Relaxed structures: Fm-3m AgCl(100) on Fd-3m C(100)

2 cells of AgCl(100) on 5 of C(100), with [010] along [01-3]; the film is strained by +2.3% and +2.3% in the plane and −2.0% along its normal. The learned potential PET-MAD placed the film on the substrate, for up to three pairs of terminations. DFT then relaxed up to 6 Å on each side of the interface, with the rest of the substrate held and the rest of the film rigid, and the same atoms of each slab alone.

The interface (16 Ag, 80 C, 16 Cl and 10 H atoms), relaxed in r2SCAN+rVV10:
122
Lattice="2.5165 5.0329 0 -5.0329 2.5165 0 0 0 50.4" pbc="T T F"
H -0.246 1.26 6.981
H -2.762 3.776 6.981
H -0.246 3.776 6.981
H -2.762 6.292 6.981
H -0.246 6.293 6.981
H -1.362 1.256 7.746
H -3.878 3.772 7.746
H -1.362 3.772 7.746
H 1.154 3.772 7.746
H -1.362 6.288 7.746
C -2.368 1.259 7.998
C 0.148 1.259 7.998
C -2.368 3.776 7.998
C 0.148 3.776 7.998
C -2.368 6.292 7.998
C -2.522 2.517 8.833
C -0.005 2.517 8.833
C -2.522 5.034 8.833
C -0.005 5.033 8.833
C 2.511 5.034 8.833
C -3.776 2.517 9.732
C -1.26 2.517 9.732
C 1.256 2.517 9.732
C -1.26 5.033 9.732
C 1.256 5.033 9.732
C -1.258 1.258 10.615
C -3.774 3.774 10.615
C -1.258 3.775 10.615
C 1.259 3.775 10.615
C -1.258 6.291 10.615
C -2.517 1.258 11.503
C 0 1.258 11.503
C -2.517 3.774 11.503
C 0 3.774 11.503
C -2.517 6.291 11.503
C 0 0 12.389
C -2.517 2.517 12.389
C 0 2.517 12.389
C -2.517 5.033 12.389
C 0 5.033 12.389
C -3.775 2.517 13.278
C -1.258 2.517 13.278
C 1.258 2.517 13.278
C -1.258 5.033 13.278
C 1.258 5.033 13.278
C -1.258 1.258 14.168
C -3.775 3.775 14.168
C -1.258 3.775 14.168
C 1.258 3.775 14.168
C -1.258 6.291 14.168
C -2.516 1.258 15.058
C 0 1.258 15.058
C -2.517 3.775 15.058
C 0 3.775 15.058
C -2.517 6.291 15.058
C 0 0 15.948
C -2.517 2.517 15.948
C 0 2.517 15.948
C -2.517 5.033 15.948
C 0 5.033 15.948
C -3.775 2.517 16.837
C -1.258 2.517 16.837
C 1.258 2.517 16.837
C -1.258 5.033 16.837
C 1.258 5.033 16.837
C -1.264 1.268 17.732
C -3.772 3.772 17.714
C -1.257 3.772 17.733
C 1.253 3.779 17.721
C -1.254 6.284 17.734
C 0.004 1.288 18.584
C -2.517 3.736 18.616
C 0.001 3.805 18.636
C -2.52 6.275 18.587
C 0 6.289 18.67
C -0.001 0.027 19.404
C 0.015 2.579 19.495
C -2.529 4.952 19.463
C -2.527 2.489 19.587
C 0.012 5.054 19.593
C -3.858 2.52 20.411
C -3.764 5.016 20.38
C 1.357 5.052 20.413
C -1.2 2.543 20.476
C -1.31 4.997 20.463
C 1.78 3.766 21.103
C -1.841 6.279 21.082
C -0.762 1.263 21.25
C -4.139 3.781 21.211
C -1.249 3.776 21.337
Cl -1.43 1.176 22.929
Ag -2.698 3.902 22.85
Ag 0.154 3.692 22.981
Cl -3.613 5.078 24.757
Cl -0.735 4.054 27.242
Ag -1.926 1.534 27.326
Cl -4.495 2.722 27.285
Ag -3.223 5.3 27.363
Cl -1.948 1.518 29.985
Ag -4.465 2.776 29.985
Ag -0.69 4.034 29.985
Cl -3.206 5.292 29.985
Ag -1.948 1.518 32.681
Cl -4.465 2.776 32.681
Cl -0.69 4.034 32.681
Ag -3.206 5.292 32.681
Cl -1.948 1.518 35.378
Ag -4.465 2.776 35.378
Ag -0.69 4.034 35.378
Cl -3.206 5.292 35.378
Ag -1.948 1.518 38.074
Cl -4.465 2.776 38.074
Cl -0.69 4.034 38.074
Ag -3.206 5.292 38.074
Cl -1.925 1.531 40.737
Cl -3.183 5.305 40.737
Ag -4.439 2.788 40.855
Ag -0.664 4.046 40.855
Ag -1.937 1.525 43.395
Ag -3.195 5.299 43.395
Cl -4.454 2.786 43.587
Cl -0.679 4.045 43.587

The strained slab of Fm-3m AgCl(100) alone (16 Ag and 16 Cl atoms), relaxed in r2SCAN+rVV10:
32
Lattice="2.5165 5.0329 0 -5.0329 2.5165 0 0 0 33.6" pbc="T T F"
Cl -1.771 2.495 7.283
Cl -3.03 6.265 7.293
Ag 0.67 1.426 7.63
Ag -0.582 5.212 7.638
Ag -1.536 1.834 9.934
Ag -2.794 5.612 9.944
Cl -4.05 3.097 10.113
Cl -0.279 4.351 10.114
Cl -1.536 1.851 12.752
Ag -4.052 3.11 12.752
Ag -0.278 4.368 12.752
Cl -2.794 5.626 12.752
Ag -1.536 1.851 15.448
Cl -4.052 3.11 15.448
Cl -0.278 4.368 15.448
Ag -2.794 5.626 15.448
Cl -1.536 1.851 18.145
Ag -4.052 3.11 18.145
Ag -0.278 4.368 18.145
Cl -2.794 5.626 18.145
Ag -1.536 1.851 20.841
Cl -4.052 3.11 20.841
Cl -0.278 4.368 20.841
Ag -2.794 5.626 20.841
Cl -1.512 1.864 23.504
Cl -2.77 5.639 23.504
Ag -4.026 3.122 23.622
Ag -0.252 4.38 23.622
Ag -1.524 1.858 26.162
Ag -2.783 5.633 26.162
Cl -4.042 3.12 26.354
Cl -0.267 4.378 26.354
